Relaxed structures: Pnma Co2Si(101) on I-42d CuBS2(110)

3 cells of Co2Si(101) on 3 of CuBS2(110), with [1-1-1] along [001]; the film is strained by +4.9% and −2.5% in the plane and −0.6% along its normal. The learned potential PET-MAD placed the film on the substrate, for up to three pairs of terminations. DFT then relaxed up to 6 Å on each side of the interface, with the rest of the substrate held and the rest of the film rigid, and the same atoms of each slab alone.

The interface (33 B, 72 Co, 33 Cu, 66 S and 36 Si atoms), relaxed in r2SCAN+rVV10:
240
Lattice="-7.1041 5.5453 0 -2.9409 -11.0907 0 0 0 43.2" pbc="T T F"
S -8.274 -4.948 6.588
S -2.558 -4.948 6.588
S -3.946 0.598 6.588
S -4.238 -7.499 7.213
S -5.626 -1.954 7.213
S -7.014 3.591 7.213
Cu -7.632 -2.986 7.376
Cu -1.916 -2.986 7.376
Cu -3.304 2.559 7.376
B -9.626 -5.634 7.518
B -3.91 -5.634 7.518
B -5.297 -0.088 7.518
S -3.762 -10.306 8.614
Cu -7.392 -5.516 8.616
Cu -1.675 -5.516 8.616
S -5.149 -4.761 8.614
Cu -3.063 0.029 8.616
S -6.537 0.784 8.614
B -3.608 -8.367 8.811
B -4.995 -2.822 8.811
B -6.383 2.723 8.811
S -8.883 -2.219 9.035
S -3.167 -2.219 9.035
S -4.555 3.326 9.035
S -4.63 -7.793 10.387
S -6.018 -2.248 10.387
S -7.405 3.298 10.387
B -6.489 -8.313 10.584
Cu -4.325 -5.571 10.587
B -7.877 -2.768 10.584
B -2.16 -2.768 10.584
Cu -5.713 -0.026 10.587
Cu -7.101 5.52 10.587
S -7.957 -4.705 10.738
S -2.241 -4.705 10.738
S -3.629 0.84 10.738
S -7.267 -7.478 12.146
S -8.654 -1.933 12.146
S -2.938 -1.933 12.146
Cu -3.635 -8.318 12.332
B -7.187 -5.545 12.332
B -1.47 -5.545 12.332
Cu -5.022 -2.773 12.332
B -2.858 0 12.332
Cu -6.41 2.773 12.332
S -5.331 -4.999 12.518
S -6.719 0.547 12.518
S -1.002 0.547 12.518
S -8.189 -4.999 13.905
S -2.473 -4.999 13.905
S -3.861 0.547 13.905
B -4.329 -5.545 14.091
Cu -7.881 -2.773 14.091
Cu -2.164 -2.773 14.091
B -5.716 0 14.091
B 0 0 14.091
Cu -3.552 2.773 14.091
S -4.408 -7.478 14.277
S -5.796 -1.933 14.277
S -7.184 3.612 14.277
S -3.715 -10.251 15.664
S -5.102 -4.706 15.664
S -6.49 0.84 15.664
B -3.635 -8.318 15.85
Cu -7.187 -5.545 15.85
Cu -1.47 -5.545 15.85
B -5.022 -2.773 15.85
Cu -2.858 0 15.85
B -6.41 2.773 15.85
S -8.883 -2.226 16.036
S -3.167 -2.226 16.036
S -4.554 3.319 16.036
S -4.637 -7.771 17.423
S -6.025 -2.226 17.423
S -7.413 3.319 17.423
Cu -4.329 -5.545 17.608
B -7.881 -2.773 17.608
B -2.164 -2.773 17.608
Cu -5.716 0 17.608
Cu 0 0 17.608
B -3.552 2.773 17.608
S -7.96 -4.706 17.794
S -2.244 -4.706 17.794
S -3.632 0.84 17.794
S -7.267 -7.478 19.181
S -8.654 -1.933 19.181
S -2.938 -1.933 19.181
Cu -3.635 -8.318 19.367
B -7.187 -5.545 19.367
B -1.47 -5.545 19.367
Cu -5.022 -2.773 19.367
B -2.858 0 19.367
Cu -6.41 2.773 19.367
S -5.331 -4.999 19.553
S -6.719 0.547 19.553
S -1.002 0.547 19.553
S -8.2 -4.979 20.947
S -2.484 -4.999 20.918
S -3.861 0.551 20.931
B -4.356 -5.574 21.136
Cu -2.113 -2.778 21.075
B -5.692 -0.031 21.119
B -7.101 5.527 21.114
S -4.448 -7.49 21.245
Cu -7.898 -2.731 21.206
Cu -3.608 2.784 21.175
S -7.14 3.579 21.335
S -5.795 -1.96 21.359
S -3.741 -10.268 22.637
Cu -8.432 -0.266 22.608
S -5.142 -4.729 22.733
S -6.404 0.782 22.732
B -3.632 -8.306 22.78
B -4.931 -2.833 22.889
Cu -2.886 -0.058 22.862
B -6.325 2.736 22.918
Cu -7.297 -5.455 22.984
S -3.124 -2.278 23.01
S -8.973 -2.324 23.245
S -4.539 3.371 23.156
S -4.654 -7.623 24.277
B -2.084 -3.115 24.354
S -7.499 3.202 24.402
S -2.185 -4.963 24.526
S -5.73 -2.342 24.626
Cu -0.149 -0.149 24.573
Cu -5.452 0.003 24.604
B -6.361 -8.267 24.69
S -3.282 0.893 24.838
Cu -4.532 -5.288 24.997
S -8.168 -4.791 25.01
B -9.049 -2.174 25.26
Co -3.656 -7.375 26.12
Co -7.439 -2.897 26.076
Co -2.627 -3.717 26.224
Co -1.845 0.135 26.21
Co -8.53 -0.494 26.357
Co -9.625 -4.05 26.451
Co -6.037 -7.152 26.61
Co -8.421 -6.253 26.621
Si -6.44 -4.949 26.567
Co -5.013 -3.178 26.622
Co -0.578 -2.152 26.56
Si -4.882 2.627 26.558
Si -6.043 -1.034 26.651
Co -6.559 1.156 26.699
Co -4.186 0.366 26.751
Si -2.892 -1.668 27.109
Si -3.765 -5.393 27.25
Si -4.705 -9.047 27.266
Si -9.113 -2.2 27.823
Si -0.206 -0.286 27.912
Si -1.206 -4.004 27.987
Co -7.972 -4.322 28.232
Co -6.123 3.09 28.369
Co -4.327 -7.187 28.541
Co -3.397 -3.477 28.54
Co -7.166 -0.631 28.454
Co -5.52 -4.958 28.632
Co -4.643 -1.288 28.571
Co -2.433 0.19 28.564
Co -3.623 2.404 28.567
Si -7.248 -6.515 28.689
Si -6.297 -2.817 28.688
Si -5.35 0.894 28.733
Co -3.184 -9.387 29.041
Co -2.292 -5.76 29.067
Co -1.3 -2 29.062
Co -9.154 -6.041 29.93
Co -8.196 -2.376 29.926
Co -7.198 1.364 29.992
Si -5.09 -8.979 30.292
Si -3.163 -1.571 30.308
Si -4.1 -5.279 30.37
Co -5.849 -6.82 30.47
Co -7.1 -4.59 30.488
Co -4.881 -3.12 30.472
Co -6.114 -0.888 30.522
Co -3.896 0.586 30.483
Co -5.123 2.815 30.502
Co -2.394 -3.718 30.742
Co -1.419 -0.028 30.747
Co -3.38 -7.443 30.752
Si -9.296 -4.074 31.091
Si -8.316 -0.382 31.081
Si -7.328 3.346 31.076
Si -7.625 -6.436 31.864
Si -6.644 -2.739 31.864
Si -5.664 0.958 31.864
Co -5.424 -4.941 32.211
Co -4.444 -1.244 32.211
Co -3.463 2.453 32.211
Co -3.926 -9.236 32.531
Co -2.945 -5.539 32.531
Co -8.823 -2.223 32.461
Co -1.965 -1.843 32.531
Co -7.843 1.474 32.461
Co -6.862 5.17 32.461
Si -4.67 -7.085 32.645
Si -3.69 -3.388 32.645
Si -2.71 0.309 32.645
Co -7.742 -4.449 32.964
Co -6.761 -0.752 32.964
Co -5.781 2.944 32.964
Co -6.526 -6.649 33.848
Co -5.545 -2.952 33.848
Co -4.565 0.745 33.848
Si -9.582 -4.02 34.268
Si -8.602 -0.323 34.268
Si -7.621 3.374 34.268
Co -5.457 -8.869 34.439
Co -3.246 -7.413 34.392
Co -4.477 -5.172 34.439
Co -2.266 -3.716 34.392
Co -3.497 -1.475 34.439
Co -1.285 -0.019 34.392
Co -8.81 -6.176 34.636
Co -7.83 -2.479 34.636
Co -6.85 1.218 34.636
Si -6.713 -4.639 34.926
Si -5.732 -0.942 34.926
Si -4.752 2.755 34.926
Si -4.766 -7.069 36.054
Si -3.786 -3.372 36.054
Si -2.805 0.325 36.054
Co -3.817 -9.246 36.16
Co -2.837 -5.549 36.16
Co -1.857 -1.852 36.16
Co -7.092 -6.51 36.282
Co -8.432 -4.302 36.341
Co -6.112 -2.813 36.282
Co -7.452 -0.605 36.341
Co -5.132 0.884 36.282
Co -6.471 3.092 36.341
Si -2.047 -7.703 36.509
Si -1.067 -4.006 36.509
Si -0.086 -0.309 36.509
Co -5.356 -4.966 36.663
Co -4.376 -1.269 36.663
Co -3.396 2.428 36.663

The strained slab of Pnma Co2Si(101) alone (72 Co and 36 Si atoms), relaxed in r2SCAN+rVV10:
108
Lattice="-7.1041 5.5453 0 -2.9409 -11.0907 0 0 0 24" pbc="T T F"
Co -3.432 -7.431 6.813
Co -2.451 -3.734 6.813
Co -1.471 -0.037 6.814
Si -6.741 -4.697 6.893
Si -5.76 -0.999 6.892
Si -4.78 2.697 6.893
Co -2.695 -9.58 7.181
Co -8.445 -6.251 7.156
Co -1.714 -5.882 7.181
Co -7.465 -2.554 7.155
Co -0.735 -2.185 7.181
Co -6.484 1.143 7.155
Co -5.98 -6.843 7.316
Co -5 -3.147 7.316
Co -4.019 0.55 7.316
Si -5.055 -9.013 7.366
Si -4.074 -5.317 7.367
Si -3.096 -1.619 7.364
Si -2.096 -7.753 8.556
Si -1.116 -4.056 8.556
Si -0.136 -0.36 8.556
Co -8.092 -4.377 8.822
Co -7.111 -0.68 8.822
Co -6.131 3.017 8.822
Co -4.357 -7.225 9.042
Co -3.377 -3.529 9.042
Co -2.397 0.168 9.042
Co -5.555 -4.987 9.088
Co -4.575 -1.29 9.088
Co -3.594 2.407 9.089
Si -7.296 -6.534 9.209
Si -6.315 -2.837 9.209
Si -5.335 0.86 9.209
Co -3.265 -9.444 9.624
Co -2.284 -5.748 9.624
Co -1.304 -2.051 9.625
Co -9.134 -6.103 10.511
Co -8.154 -2.406 10.511
Co -7.173 1.291 10.511
Si -5.119 -9.004 10.822
Si -4.139 -5.307 10.822
Si -3.159 -1.611 10.822
Co -5.861 -6.852 10.972
Co -7.082 -4.629 10.998
Co -4.881 -3.156 10.972
Co -6.102 -0.932 10.998
Co -3.901 0.541 10.972
Co -5.122 2.765 10.998
Co -3.38 -7.457 11.268
Co -2.399 -3.76 11.268
Co -1.419 -0.063 11.268
Si -9.288 -4.108 11.602
Si -8.308 -0.411 11.602
Si -7.327 3.285 11.602
Si -7.621 -6.476 12.378
Si -6.641 -2.779 12.378
Si -5.661 0.918 12.378
Co -5.421 -4.981 12.724
Co -4.441 -1.284 12.724
Co -3.46 2.413 12.724
Co -3.922 -9.276 13.044
Co -2.942 -5.58 13.044
Co -8.82 -2.263 12.975
Co -1.962 -1.883 13.044
Co -7.839 1.433 12.975
Co -6.859 5.13 12.975
Si -4.667 -7.125 13.159
Si -3.687 -3.428 13.159
Si -2.707 0.269 13.159
Co -7.738 -4.489 13.478
Co -6.758 -0.793 13.478
Co -5.778 2.904 13.478
Co -6.522 -6.689 14.361
Co -5.542 -2.992 14.361
Co -4.562 0.705 14.361
Si -9.579 -4.06 14.781
Si -8.598 -0.363 14.781
Si -7.618 3.334 14.781
Co -3.243 -7.453 14.905
Co -2.262 -3.756 14.905
Co -1.282 -0.059 14.905
Co -5.454 -8.909 14.953
Co -4.473 -5.212 14.953
Co -3.493 -1.515 14.953
Co -8.807 -6.216 15.149
Co -7.827 -2.519 15.149
Co -6.846 1.178 15.149
Si -6.71 -4.679 15.439
Si -5.729 -0.982 15.439
Si -4.749 2.715 15.439
Si -4.763 -7.109 16.568
Si -3.782 -3.412 16.568
Si -2.802 0.285 16.568
Co -3.814 -9.286 16.673
Co -2.834 -5.589 16.673
Co -1.853 -1.892 16.673
Co -7.089 -6.55 16.796
Co -6.109 -2.853 16.796
Co -5.129 0.844 16.796
Co -8.429 -4.342 16.854
Co -7.449 -0.645 16.854
Co -6.468 3.052 16.854
Si -9.148 -2.198 17.022
Si -8.168 1.499 17.022
Si -7.187 5.196 17.022
Co -5.353 -5.006 17.177
Co -4.373 -1.309 17.177
Co -3.392 2.388 17.177

The interface (33 B, 72 Co, 33 Cu, 66 S and 36 Si atoms), relaxed in r2SCAN+rVV10:
240
Lattice="-7.1041 5.5453 0 -2.9409 -11.0907 0 0 0 44.8" pbc="T T F"
S -8.274 -4.948 7.237
S -2.558 -4.948 7.237
S -3.946 0.598 7.237
S -4.238 -7.499 7.861
S -5.626 -1.954 7.861
S -7.014 3.591 7.861
Cu -7.632 -2.986 8.024
Cu -1.916 -2.986 8.024
Cu -3.304 2.559 8.024
B -9.626 -5.634 8.166
B -3.91 -5.634 8.166
B -5.297 -0.088 8.166
S -3.762 -10.306 9.263
Cu -7.392 -5.516 9.264
Cu -1.675 -5.516 9.264
S -5.149 -4.761 9.263
Cu -3.063 0.029 9.264
S -6.537 0.784 9.263
B -3.608 -8.367 9.459
B -4.995 -2.822 9.459
B -6.383 2.723 9.459
S -8.883 -2.219 9.683
S -3.167 -2.219 9.683
S -4.555 3.326 9.683
S -4.63 -7.793 11.035
S -6.018 -2.248 11.035
S -7.405 3.298 11.035
B -6.489 -8.313 11.233
Cu -4.325 -5.571 11.235
B -7.877 -2.768 11.233
B -2.16 -2.768 11.233
Cu -5.713 -0.026 11.235
Cu -7.101 5.52 11.235
S -7.957 -4.705 11.386
S -2.241 -4.705 11.386
S -3.629 0.84 11.386
S -7.267 -7.478 12.795
S -8.654 -1.933 12.795
S -2.938 -1.933 12.795
Cu -3.635 -8.318 12.981
B -7.187 -5.545 12.981
B -1.47 -5.545 12.981
Cu -5.022 -2.773 12.981
B -2.858 0 12.981
Cu -6.41 2.773 12.981
S -5.331 -4.999 13.167
S -6.719 0.547 13.167
S -1.002 0.547 13.167
S -8.189 -4.999 14.553
S -2.473 -4.999 14.553
S -3.861 0.547 14.553
B -4.329 -5.545 14.739
Cu -7.881 -2.773 14.739
Cu -2.164 -2.773 14.739
B -5.716 0 14.739
B 0 0 14.739
Cu -3.552 2.773 14.739
S -4.408 -7.478 14.925
S -5.796 -1.933 14.925
S -7.184 3.612 14.925
S -3.715 -10.251 16.312
S -5.102 -4.706 16.312
S -6.49 0.84 16.312
B -3.635 -8.318 16.498
Cu -7.187 -5.545 16.498
Cu -1.47 -5.545 16.498
B -5.022 -2.773 16.498
Cu -2.858 0 16.498
B -6.41 2.773 16.498
S -8.883 -2.226 16.684
S -3.167 -2.226 16.684
S -4.554 3.319 16.684
S -4.637 -7.771 18.071
S -6.025 -2.226 18.071
S -7.413 3.319 18.071
Cu -4.329 -5.545 18.257
B -7.881 -2.773 18.257
B -2.164 -2.773 18.257
Cu -5.716 0 18.257
Cu 0 0 18.257
B -3.552 2.773 18.257
S -7.96 -4.706 18.443
S -2.244 -4.706 18.443
S -3.632 0.84 18.443
S -7.267 -7.478 19.829
S -8.654 -1.933 19.829
S -2.938 -1.933 19.829
Cu -3.635 -8.318 20.015
B -7.187 -5.545 20.015
B -1.47 -5.545 20.015
Cu -5.022 -2.773 20.015
B -2.858 0 20.015
Cu -6.41 2.773 20.015
S -5.331 -4.999 20.201
S -6.719 0.547 20.201
S -1.002 0.547 20.201
S -8.254 -4.932 21.536
S -2.458 -4.995 21.597
S -3.851 0.54 21.586
Cu -6.431 -8.328 21.74
B -4.31 -5.559 21.776
Cu -2.211 -2.764 21.8
B -5.699 -0.019 21.753
B -0.035 -0.013 21.794
Cu -7.933 -2.69 21.877
S -7.213 3.601 21.944
S -4.354 -7.496 21.969
S -5.8 -1.934 21.973
Cu -7.187 -5.557 23.328
S -5.136 -4.662 23.296
S -6.455 0.81 23.316
S -3.752 -10.287 23.418
Cu -8.473 -0.24 23.407
B -6.339 2.755 23.441
B -4.984 -2.755 23.536
B -3.601 -8.349 23.583
S -4.547 3.344 23.627
Cu -2.955 0.111 23.663
S -3.165 -2.118 23.753
S -8.874 -2.381 23.943
S -4.709 -7.592 24.977
S -2.457 -4.741 25.136
S -6.123 -2.342 25.137
S -7.259 3.136 25.104
B -2.134 -2.893 25.204
B -6.547 -8.053 25.321
Cu -5.918 -0.029 25.35
Cu -4.674 -5.296 25.45
S -7.883 -5.245 25.437
B -7.747 -3.319 25.359
Cu -0.234 -0.046 25.538
S -3.702 1.104 25.568
Co -6.77 -6.527 26.915
Si -3.238 -9.246 27.03
Co -3.148 -3.364 26.995
Co -4.319 -7.24 27.067
Si -1.847 -5.559 27.074
Si -1.453 -1.817 27.053
Co -2.373 0.392 27.141
Co -8.16 -4.105 27.221
Co -5.758 -2.917 27.174
Co -6.351 3.114 27.307
Co -4.807 0.784 27.421
Co -6.907 -0.554 27.522
Si -4.177 -1.334 27.64
Si -6.113 -8.559 27.729
Si -5.08 -4.995 27.682
Co -2.093 -7.518 28.043
Co -0.212 -0.17 28.052
Co -1.141 -3.815 28.26
Si -8.203 -6.168 28.814
Co -3.216 -5.338 28.831
Co -4.275 -9.026 28.947
Si -7.205 -2.463 28.95
Co -2.365 -1.639 28.981
Si -6.271 1.265 29.081
Co -5.386 -6.791 29.243
Co -6.608 -4.592 29.28
Co -4.425 -3.14 29.256
Co -4.662 2.82 29.308
Co -3.409 0.589 29.369
Co -5.545 -0.874 29.464
Co -9.035 -4.015 29.567
Co -8.038 -0.356 29.638
Co -7.061 3.472 29.624
Si -3.187 -7.312 29.984
Si -1.211 0.071 30.027
Si -2.3 -3.633 30.094
Si -5.843 -8.638 30.715
Si -4.86 -4.978 30.683
Si -3.814 -1.29 30.782
Co -7.039 -6.446 31.001
Co -6.052 -2.788 31.024
Co -5.038 0.969 31.086
Co -3.607 -9.164 31.342
Co -2.654 -5.512 31.341
Co -7.516 1.537 31.311
Co -9.493 -5.838 31.387
Co -8.514 -2.175 31.351
Co -1.641 -1.791 31.367
Si -7.771 -4.317 31.495
Si -6.78 -0.622 31.542
Si -5.803 3.104 31.512
Co -4.743 -6.947 31.84
Co -3.773 -3.287 31.865
Co -2.747 0.455 31.865
Co -5.879 -4.74 32.73
Co -4.899 -1.043 32.73
Co -3.918 2.653 32.73
Si -2.849 -7.383 33.106
Si -1.869 -3.686 33.106
Si -0.888 0.011 33.106
Co -9.211 -3.989 33.247
Co -8.23 -0.292 33.247
Co -7.25 3.405 33.247
Co -7.973 -6.206 33.285
Co -6.992 -2.509 33.285
Co -6.012 1.188 33.285
Co -4.584 -8.932 33.522
Co -3.603 -5.235 33.522
Co -2.623 -1.538 33.522
Si -5.811 -6.72 33.847
Si -4.831 -3.023 33.847
Si -3.851 0.674 33.847
Si -7.452 -4.354 34.64
Si -6.472 -0.657 34.64
Si -5.492 3.04 34.64
Co -8.66 -2.177 35.019
Co -7.68 1.52 35.019
Co -6.699 5.216 35.019
Co -4.066 -7.105 35.233
Co -5.252 -4.871 35.23
Co -3.086 -3.408 35.233
Co -4.271 -1.174 35.23
Co -2.106 0.289 35.233
Co -3.291 2.523 35.23
Si -3.275 -9.267 35.391
Si -2.294 -5.57 35.391
Si -1.314 -1.873 35.391
Co -7.255 -6.347 35.748
Co -6.275 -2.651 35.748
Co -5.295 1.046 35.748
Co -8.543 -4.199 36.641
Co -7.563 -0.502 36.641
Co -6.582 3.195 36.641
Co -4.705 -8.943 37.049
Co -3.724 -5.246 37.049
Co -2.744 -1.549 37.049
Co -2.629 -7.479 37.106
Si -5.39 -6.798 37.138
Co -1.649 -3.782 37.106
Si -4.41 -3.101 37.138
Co -0.669 -0.085 37.106
Si -3.429 0.596 37.138
Co -6.245 -4.603 37.331
Co -5.264 -0.906 37.331
Co -4.284 2.791 37.331
Si -8.505 -6.186 37.608
Si -7.525 -2.489 37.608
Si -6.545 1.208 37.608

The strained slab of Pnma Co2Si(101) alone (72 Co and 36 Si atoms), relaxed in r2SCAN+rVV10:
108
Lattice="-7.1041 5.5453 0 -2.9409 -11.0907 0 0 0 24" pbc="T T F"
Si -3.115 -9.199 6.691
Si -2.137 -5.501 6.689
Si -1.158 -1.805 6.689
Co -4.401 -7.074 6.969
Co -3.422 -3.376 6.968
Co -2.444 0.32 6.968
Si -5.251 -4.877 7.118
Si -4.273 -1.181 7.117
Si -3.292 2.516 7.117
Co -6.934 -6.424 7.234
Co -8.002 -4.203 7.181
Co -5.957 -2.727 7.234
Co -7.022 -0.503 7.182
Co -4.976 0.97 7.234
Co -6.043 3.193 7.182
Co -2.11 -7.479 7.646
Co -1.132 -3.783 7.647
Co -0.155 -0.087 7.648
Co -4.372 -9.027 8.568
Co -3.389 -5.329 8.568
Co -2.409 -1.632 8.568
Si -8.346 -6.107 8.886
Si -7.365 -2.411 8.889
Si -6.385 1.287 8.888
Co -5.403 -6.815 9.062
Co -6.583 -4.57 9.07
Co -4.423 -3.118 9.062
Co -5.603 -0.872 9.07
Co -3.444 0.579 9.062
Co -4.623 2.825 9.069
Co -9.104 -3.949 9.276
Co -8.123 -0.252 9.276
Co -7.143 3.444 9.277
Si -3.189 -7.323 9.639
Si -2.209 -3.626 9.641
Si -1.23 0.071 9.642
Si -5.823 -8.664 10.443
Si -4.843 -4.967 10.443
Si -3.863 -1.27 10.443
Co -7.025 -6.445 10.778
Co -6.045 -2.748 10.778
Co -5.065 0.949 10.778
Co -3.643 -9.171 11.021
Co -9.516 -5.839 11.047
Co -2.663 -5.474 11.021
Co -8.536 -2.143 11.047
Co -1.682 -1.777 11.022
Co -7.555 1.554 11.047
Si -7.795 -4.295 11.203
Si -6.814 -0.598 11.204
Si -5.834 3.099 11.204
Co -4.734 -6.951 11.566
Co -3.754 -3.255 11.565
Co -2.774 0.442 11.565
Co -5.908 -4.738 12.429
Co -4.928 -1.041 12.429
Co -3.947 2.655 12.429
Si -2.878 -7.38 12.805
Si -1.898 -3.684 12.805
Si -0.917 0.013 12.805
Co -9.24 -3.987 12.945
Co -8.259 -0.29 12.945
Co -7.279 3.407 12.945
Co -8.002 -6.204 12.984
Co -7.021 -2.507 12.984
Co -6.041 1.19 12.984
Co -4.613 -8.93 13.221
Co -3.632 -5.233 13.221
Co -2.652 -1.536 13.221
Si -5.84 -6.718 13.546
Si -4.86 -3.021 13.546
Si -3.88 0.676 13.546
Si -7.481 -4.352 14.339
Si -6.501 -0.655 14.339
Si -5.521 3.042 14.339
Co -8.689 -2.175 14.718
Co -7.709 1.522 14.718
Co -6.729 5.218 14.718
Co -4.095 -7.103 14.932
Co -5.28 -4.869 14.928
Co -3.115 -3.406 14.932
Co -4.3 -1.172 14.928
Co -2.135 0.291 14.932
Co -3.32 2.525 14.928
Si -3.304 -9.265 15.089
Si -2.323 -5.568 15.089
Si -1.343 -1.871 15.089
Co -7.285 -6.345 15.447
Co -6.304 -2.648 15.447
Co -5.324 1.048 15.447
Co -8.572 -4.197 16.34
Co -7.592 -0.5 16.34
Co -6.611 3.197 16.34
Co -4.734 -8.941 16.747
Co -3.753 -5.244 16.747
Co -2.773 -1.547 16.747
Co -2.658 -7.477 16.804
Si -5.419 -6.796 16.836
Co -1.678 -3.78 16.804
Si -4.439 -3.099 16.836
Co -0.698 -0.083 16.804
Si -3.458 0.598 16.836
Co -6.274 -4.601 17.029
Co -5.294 -0.904 17.029
Co -4.313 2.793 17.029
Si -8.534 -6.184 17.306
Si -7.554 -2.487 17.306
Si -6.574 1.21 17.306
